Relaxed structures from a DFT study of H on O's site in a stack of amorphous SiO2 between Ru(0001) electrodes with 1.1 more O per nm²

They can include metastable forms and reference structures, such as a clean host or a free molecule. Learned potentials proposed many of the starting structures, and made any amorphous part.

A periodic cell (O74Ru75Si36), relaxed in r2SCAN:
185
Lattice="9.7515 0 0 0.3751 9.7442 0 0.5397 -0.2174 29.5115" pbc="T T T"
Ru 2.33 1.149 0.011
Ru 4.976 1.819 0
Ru 0.444 3.116 0.012
Ru 3.13 3.768 0.037
Ru 8.379 5.011 0.007
Ru 3.828 6.293 0.037
Ru 9.5 0.448 0.068
Ru 7.606 2.457 0.058
Ru 5.758 4.397 0.062
Ru 1.294 5.703 0.058
Ru 6.505 6.954 0.073
Ru 9.136 7.644 0.077
Ru 2.003 8.326 0.089
Ru 4.64 8.879 0.057
Ru 7.26 9.56 0.076
Ru 1.237 0.073 2.112
Ru 3.86 0.711 2.078
Ru 6.485 1.364 2.075
Ru 9.122 2.004 2.108
Ru 1.988 2.662 2.058
Ru 4.612 3.299 2.079
Ru 7.241 3.959 2.098
Ru 9.865 4.599 2.102
Ru 2.742 5.249 2.13
Ru 5.371 5.907 2.097
Ru 7.985 6.553 2.105
Ru 0.833 7.186 2.139
Ru 3.507 7.846 2.123
Ru 6.13 8.499 2.123
Ru 8.752 9.152 2.116
Ru 2.379 1.158 4.245
Ru 4.998 1.795 4.24
Ru 4.623 8.946 4.248
Ru 9.493 0.501 4.251
Ru 7.614 2.439 4.258
Ru 0.496 3.094 4.255
Ru 3.123 3.735 4.253
Ru 5.743 4.387 4.259
Ru 8.374 5.042 4.256
Ru 1.241 5.685 4.251
Ru 3.879 6.34 4.258
Ru 6.492 6.986 4.271
Ru 9.123 7.642 4.272
Ru 1.992 8.288 4.251
Ru 7.242 9.594 4.264
Ru 1.241 0.06 6.386
Ru 3.865 0.714 6.404
Ru 6.483 1.36 6.423
Ru 9.115 2.013 6.4
Ru 1.985 2.662 6.399
Ru 4.615 3.306 6.427
Ru 7.243 3.955 6.407
Ru 9.865 4.606 6.405
Ru 2.736 5.258 6.409
Ru 5.352 5.898 6.409
Ru 8.005 6.542 6.392
Ru 0.869 7.205 6.402
Ru 3.486 7.859 6.399
Ru 6.102 8.513 6.411
Ru 8.746 9.158 6.401
Ru 9.508 0.533 8.442
Ru 6.495 7.017 8.438
Ru 2.361 1.154 8.462
Ru 4.977 1.804 8.459
Ru 7.617 2.407 8.456
Ru 0.494 3.1 8.455
Ru 3.085 3.742 8.459
Ru 5.742 4.381 8.483
Ru 8.322 5.015 8.497
Ru 1.266 5.697 8.459
Ru 3.823 6.345 8.452
Ru 9.093 7.674 8.473
Ru 1.997 8.297 8.456
Ru 4.564 8.95 8.456
Ru 7.255 9.593 8.483
O 7.767 7.952 10.158
O 7.288 5.388 10.289
Si 7.641 6.688 11.203
O 9.043 6.482 12.01
O 2.16 0.713 12.304
O 6.481 6.981 12.319
O 4.923 9.097 12.377
O 0.815 8.405 12.967
Si 3.569 0.41 13.124
O 3.969 6.62 13.08
Si 5.225 7.644 13.059
Si 9.945 6.936 13.261
O 1.441 5.911 13.473
Si 1.685 9.642 13.484
O 4.331 1.729 13.679
Si 2.955 5.774 14.027
O 3.495 4.253 14.126
O 3.102 9.279 14.269
O 0.443 0.844 14.43
O 8.988 7.052 14.582
O 5.523 8.017 14.623
Si 3.87 2.823 14.814
O 7.641 4.693 14.788
O 10.029 3.363 14.99
Si 0.946 1.974 15.493
O 2.55 2.2 15.492
O 2.939 6.425 15.538
Si 8.145 6.071 15.557
Si 8.676 3.816 15.763
O 5.031 3.009 15.947
Si 5.931 8.043 16.15
O 6.955 6.831 16.35
O 8.107 2.572 16.561
O 9.069 5.225 16.596
O 6.543 9.407 16.691
O 0.527 1.538 16.974
Si 3.547 6.378 17.002
O 4.62 5.224 17.191
O 4.494 7.849 17.205
Si 5.106 3.68 17.431
Si 8.985 1.89 17.988
O 2.488 6.396 18.215
Si 6.533 -0.093 18.278
O 4.051 2.869 18.346
O 6.429 3.774 18.334
O 7.544 1.092 18.418
O 9.022 3.393 18.706
Si 4.185 8.725 18.835
O 7.4 8.259 18.902
O 2.812 9.525 18.915
O 5.029 0.012 18.96
O 9.816 1.062 19.248
Si 7.722 4.157 19.248
O 7.729 5.766 19.258
Si 3.002 6.239 19.785
O 4.191 7.399 19.78
Si 1.492 0.8 19.862
Si 3.628 3.105 19.889
Si 7.839 7.179 19.994
O 2.326 2.189 20.133
O 3.442 4.722 20.051
O 9.376 7.492 20.338
O 7.689 3.751 20.831
O 1.948 6.597 20.919
O 4.802 2.738 20.958
O 1.299 0.004 21.26
O 6.985 7.206 21.393
Si 10.224 6.825 21.53
O 9.53 5.425 21.963
Si 8.591 4.097 22.118
O 3.73 0.954 22.443
Si 4.741 2.222 22.487
O 9.541 2.869 22.596
O 10.292 7.891 22.748
Si 1.478 9.229 22.767
Si 6.839 7.825 22.889
O 7.838 9.119 22.985
O 6.091 1.618 23.149
O 5.353 8.421 23.113
O 7.515 4.298 23.296
O 4.215 3.445 23.423
O 2.842 8.628 23.386
Si 4.192 9.462 23.489
O 0.736 0.732 23.747
Si 7.053 0.6 23.972
Si 9.645 2.089 24.02
O 7.083 6.718 24.055
O 8.217 1.54 24.535
Si 7.185 5.182 24.591
O 3.957 0.466 24.924
Si 4.307 4.082 24.911
O 3.355 5.356 25.115
O 10.177 3.104 25.181
O 5.811 4.591 25.221
O 6.807 9.536 25.229
O 8.329 4.984 25.709
O 3.764 2.933 25.958
Si 9.712 4.298 26.228
O 1.034 5.521 26.222
Si 3.941 1.371 26.255
O 2.808 7.612 26.349
Si 2.573 5.988 26.394
Si 6.454 9.494 26.799
O 5.384 1.245 27.062
O 2.834 0.56 27.166
O 5.157 8.515 27.214
Si 3.449 8.624 27.477
O 7.774 9.156 27.597
O 9.542 3.702 27.737
O 3.128 5.397 27.821

A periodic cell (HO73Ru75Si36), relaxed in HSE06:
185
Lattice="9.7515 0 0 0.3751 9.7442 0 0.5397 -0.2174 29.5115" pbc="T T T"
Ru 2.257 1.143 0.013
Ru 0.366 3.155 0.022
Ru 3.058 3.81 0.039
Ru 8.305 5.007 0.024
Ru 3.725 6.305 0.035
Ru 9.44 0.448 0.067
Ru 7.536 2.506 0.055
Ru 5.691 4.41 0.056
Ru 1.241 5.705 0.065
Ru 6.463 6.997 0.06
Ru 9.041 7.689 0.068
Ru 1.934 8.341 0.113
Ru 4.559 8.896 0.052
Ru 7.182 9.573 0.08
Ru 3.791 0.739 2.046
Ru 6.417 1.391 2.037
Ru 1.921 2.682 2.026
Ru 4.554 3.327 2.043
Ru 1.176 0.101 2.085
Ru 9.059 2.031 2.078
Ru 7.168 3.984 2.064
Ru 9.799 4.623 2.078
Ru 2.676 5.273 2.099
Ru 5.308 5.934 2.053
Ru 7.92 6.576 2.067
Ru 0.764 7.206 2.106
Ru 3.444 7.864 2.108
Ru 6.065 8.523 2.089
Ru 8.682 9.181 2.083
Ru 9.429 0.538 4.185
Ru 2.326 1.19 4.186
Ru 4.943 1.825 4.173
Ru 7.554 2.47 4.2
Ru 0.442 3.125 4.197
Ru 3.061 3.76 4.18
Ru 5.685 4.423 4.191
Ru 8.32 5.069 4.192
Ru 1.18 5.709 4.2
Ru 3.826 6.364 4.191
Ru 6.437 7.008 4.204
Ru 9.065 7.667 4.201
Ru 1.932 8.311 4.181
Ru 4.568 8.986 4.181
Ru 7.185 9.627 4.195
Ru 1.185 0.089 6.284
Ru 3.818 0.738 6.301
Ru 6.429 1.393 6.332
Ru 9.067 2.043 6.311
Ru 1.932 2.693 6.307
Ru 4.558 3.335 6.325
Ru 7.182 3.993 6.315
Ru 9.797 4.633 6.318
Ru 2.691 5.283 6.322
Ru 5.303 5.935 6.303
Ru 7.946 6.561 6.293
Ru 0.828 7.241 6.293
Ru 3.433 7.892 6.305
Ru 6.046 8.54 6.292
Ru 8.699 9.196 6.286
Ru 9.443 0.573 8.315
Ru 2.315 1.197 8.331
Ru 4.933 1.882 8.33
Ru 7.538 2.451 8.333
Ru 0.474 3.093 8.334
Ru 3.034 3.749 8.322
Ru 5.678 4.363 8.338
Ru 1.257 5.728 8.335
Ru 3.758 6.403 8.327
Ru 6.501 7.092 8.326
Ru 9.01 7.697 8.292
Ru 1.988 8.314 8.326
Ru 4.501 8.942 8.329
Ru 7.237 9.618 8.328
Ru 8.272 5.061 8.374
O 7.824 7.855 9.991
O 8.03 5.231 10.363
Si 8.084 6.657 11.084
O 9.54 6.85 11.835
O 6.885 6.857 12.184
O 5.393 9.114 12.414
O 2.6 0.739 12.718
Si 5.785 7.641 13.026
O 1.967 5.856 13.141
Si 0.732 6.926 13.126
Si 4.112 0.387 13.292
O 4.466 6.737 13.256
O 1.414 8.385 13.28
O 4.896 1.719 13.784
O 4.075 4.273 13.874
Si 3.388 5.74 13.928
Si 2.302 9.542 13.911
O 9.525 6.759 14.42
O 6.455 8.015 14.466
O 3.811 9.212 14.506
Si 4.33 2.926 14.725
O 10.059 2.941 14.729
O 7.87 4.603 14.87
O 1.115 0.546 15.09
O 2.899 2.468 15.283
Si 8.701 5.927 15.492
O 3.029 6.084 15.487
Si 1.394 2.066 15.571
Si 8.927 3.622 15.654
O 5.299 3.153 16.011
Si 6.519 7.84 16.049
O 9.632 4.94 16.391
O 7.801 6.916 16.392
O 8.469 2.494 16.748
O 6.555 9.227 16.86
Si 3.425 6.264 17.034
O 1.191 2.364 17.16
O 3.753 7.842 17.281
O 4.716 5.324 17.354
Si 5.196 3.778 17.508
Si 9.552 2.466 18.004
O 2.306 5.907 18.177
O 6.584 3.72 18.327
Si 6.031 -0.127 18.445
O 4.142 2.913 18.379
H 6.618 1.184 18.667
O 9.175 3.81 18.829
Si 3.665 8.532 18.759
O 4.476 -0.137 18.887
O 2.306 9.356 18.991
O 9.662 1.269 19.089
Si 7.706 4.301 19.332
O 7.445 5.884 19.335
O 7.098 8.473 19.313
Si 2.738 6.013 19.764
O 3.791 7.272 19.796
Si 1.268 0.795 19.878
Si 3.58 3.014 19.893
O 2.263 2.079 20.022
O 3.295 4.575 20.203
Si 7.58 7.24 20.188
O 9.139 7.482 20.448
O 7.649 3.763 20.856
O 1.637 6.381 20.854
O 4.725 2.621 20.979
O 0.887 0.179 21.31
Si 10.029 6.782 21.587
O 6.787 7.1 21.595
O 9.326 5.436 22.131
Si 8.43 4.093 22.231
O 3.582 0.966 22.503
Si 4.633 2.194 22.532
O 9.366 2.858 22.699
O 10.169 7.881 22.76
Si 1.278 9.259 22.786
Si 6.653 7.782 23.059
O 7.686 9.053 23.097
O 5.969 1.565 23.183
O 5.181 8.408 23.224
O 7.296 4.286 23.346
O 2.679 8.655 23.286
O 4.136 3.439 23.445
Si 4.022 9.465 23.535
O 0.573 0.705 23.837
Si 6.905 0.563 24.049
Si 9.49 2.063 24.115
O 6.886 6.686 24.227
O 8.062 1.51 24.614
Si 7.021 5.134 24.687
Si 4.17 4.05 24.95
O 3.755 0.432 24.98
O 3.232 5.335 25.126
O 10.052 3.067 25.255
O 5.671 4.518 25.328
O 6.621 9.529 25.29
O 8.21 4.929 25.746
O 3.592 2.899 25.962
O 0.922 5.507 26.235
Si 3.788 1.35 26.303
Si 9.604 4.284 26.279
O 2.713 7.604 26.346
Si 2.463 5.983 26.409
Si 6.322 9.506 26.874
O 5.241 1.257 27.095
O 2.702 0.547 27.234
O 5.035 8.523 27.287
Si 3.316 8.598 27.517
O 7.677 9.177 27.606
O 9.441 3.696 27.782
O 3.032 5.403 27.827
Ru 5.441 1.629 29.506

A periodic cell (HO73Ru75Si36), relaxed in HSE06:
185
Lattice="9.7515 0 0 0.3751 9.7442 0 0.5397 -0.2174 29.5115" pbc="T T T"
Ru 2.259 1.192 0.03
Ru 4.917 1.895 0.021
Ru 0.383 3.197 0.039
Ru 8.315 5.048 0.037
Ru 3.736 6.345 0.047
Ru 9.447 0.488 0.086
Ru 7.528 2.536 0.082
Ru 3.065 3.842 0.063
Ru 5.702 4.449 0.078
Ru 1.25 5.746 0.076
Ru 6.47 7.032 0.077
Ru 9.044 7.728 0.084
Ru 1.942 8.385 0.113
Ru 4.574 8.94 0.061
Ru 7.193 9.617 0.093
Ru 1.924 2.719 2.047
Ru 1.181 0.136 2.099
Ru 3.794 0.774 2.068
Ru 6.423 1.426 2.062
Ru 9.063 2.069 2.098
Ru 4.559 3.368 2.067
Ru 7.174 4.022 2.082
Ru 9.806 4.662 2.095
Ru 2.68 5.314 2.116
Ru 5.311 5.973 2.075
Ru 7.925 6.613 2.082
Ru 0.771 7.246 2.122
Ru 3.45 7.905 2.12
Ru 6.068 8.56 2.104
Ru 8.688 9.216 2.1
Ru 9.428 0.571 4.206
Ru 2.325 1.224 4.205
Ru 4.942 1.861 4.194
Ru 7.557 2.507 4.219
Ru 0.443 3.16 4.217
Ru 3.06 3.798 4.202
Ru 5.69 4.457 4.21
Ru 8.322 5.105 4.214
Ru 1.182 5.747 4.22
Ru 3.827 6.402 4.209
Ru 6.44 7.043 4.223
Ru 9.068 7.704 4.222
Ru 1.933 8.344 4.203
Ru 4.568 9.02 4.201
Ru 7.189 9.658 4.215
Ru 1.181 0.124 6.307
Ru 3.815 0.77 6.315
Ru 6.428 1.426 6.349
Ru 9.066 2.073 6.329
Ru 1.931 2.724 6.325
Ru 4.559 3.371 6.338
Ru 7.179 4.028 6.33
Ru 9.797 4.668 6.335
Ru 2.688 5.32 6.341
Ru 5.301 5.969 6.319
Ru 7.941 6.601 6.319
Ru 0.816 7.277 6.322
Ru 3.432 7.926 6.321
Ru 6.042 8.57 6.308
Ru 8.698 9.224 6.316
Ru 9.444 0.6 8.341
Ru 4.94 1.914 8.348
Ru 3.026 3.787 8.341
Ru 3.755 6.437 8.349
Ru 8.994 7.72 8.345
Ru 1.987 8.354 8.349
Ru 4.501 8.974 8.347
Ru 7.211 9.667 8.339
Ru 2.305 1.226 8.351
Ru 7.52 2.479 8.35
Ru 0.483 3.126 8.352
Ru 5.675 4.394 8.354
Ru 8.279 5.077 8.389
Ru 1.259 5.756 8.354
Ru 6.495 7.115 8.36
O 7.736 7.755 10.079
O 8.143 5.12 10.416
Si 8.069 6.544 11.109
O 9.505 6.885 11.886
O 6.901 6.562 12.299
O 5.662 8.813 12.844
O 2.785 0.448 12.959
O 4.245 6.507 12.973
Si 5.716 7.197 13.132
O 1.767 5.599 13.19
Si 0.658 6.808 13.179
O 1.521 8.139 13.515
Si 4.292 0.116 13.562
O 3.959 4.045 13.799
Si 3.266 5.515 13.79
O 5.019 1.516 13.993
Si 2.466 9.251 14.138
O 9.368 6.673 14.442
O 0.431 2.473 14.677
Si 4.358 2.801 14.745
O 8.013 4.213 14.66
O 6 6.896 14.729
O 3.971 8.923 14.745
O 1.331 0.236 15.371
O 3.024 2.268 15.441
Si 8.73 5.556 15.359
O 3.069 5.929 15.391
Si 9.072 3.287 15.489
Si 1.526 1.805 15.687
O 5.327 3.327 15.968
O 9.842 4.636 16.1
Si 6.284 6.807 16.273
O 7.711 6.133 16.479
O 8.534 2.387 16.751
Si 3.377 6.336 16.888
O 5.068 5.733 17.047
O 6.224 8.202 17.003
O 1.248 2.307 17.206
O 3.382 7.913 17.151
Si 5.341 3.97 17.434
H 6.656 0.746 17.735
Si 9.6 2.556 18.006
O 2.554 5.69 18.11
Si 6.308 9.308 18.191
O 6.695 3.891 18.252
O 4.195 3.361 18.364
O 4.4 -0.07 18.559
Si 3.537 8.649 18.609
O 9.244 3.997 18.68
O 2.251 9.514 18.968
O 9.683 1.491 19.218
Si 7.813 4.47 19.294
O 7.441 6.037 19.345
O 6.955 8.639 19.483
O 3.808 7.383 19.615
Si 2.812 6.086 19.712
Si 1.324 0.978 19.908
O 2.384 2.226 19.948
Si 3.672 3.205 19.919
Si 7.548 7.374 20.261
O 3.358 4.733 20.364
O 9.108 7.662 20.43
O 1.6 6.567 20.603
O 7.787 3.87 20.785
O 4.825 2.729 20.942
O 1.005 0.345 21.331
Si 10.065 6.924 21.495
O 6.829 7.142 21.678
O 9.435 5.54 22.025
Si 8.525 4.207 22.199
O 3.69 1.028 22.434
Si 4.717 2.274 22.513
O 9.44 2.972 22.692
O 10.265 7.988 22.678
Si 1.357 9.373 22.787
O 6.063 1.656 23.142
Si 6.709 7.867 23.136
O 7.752 9.128 23.125
O 5.235 8.487 23.245
O 7.369 4.447 23.272
O 2.75 8.758 23.272
O 4.182 3.503 23.418
Si 4.094 9.568 23.529
O 0.62 0.798 23.834
Si 6.968 0.66 24.062
Si 9.556 2.17 24.118
O 6.939 6.774 24.295
O 8.12 1.627 24.6
Si 7.085 5.2 24.681
O 3.806 0.578 24.938
Si 4.215 4.121 24.937
O 3.311 5.427 25.111
O 10.146 3.154 25.242
O 6.286 -0.102 25.29
O 5.74 4.543 25.275
O 8.28 4.966 25.708
O 3.62 2.987 25.947
O 0.981 5.603 26.175
Si 3.815 1.439 26.31
Si 9.686 4.369 26.28
O 2.768 7.687 26.329
Si 2.521 6.069 26.402
Si 5.978 -0.145 26.89
O 5.266 1.349 27.086
O 2.724 0.614 27.199
O 5.07 8.608 27.265
Si 3.349 8.673 27.529
O 7.717 9.284 27.6
O 9.522 3.79 27.769
O 3.056 5.472 27.814
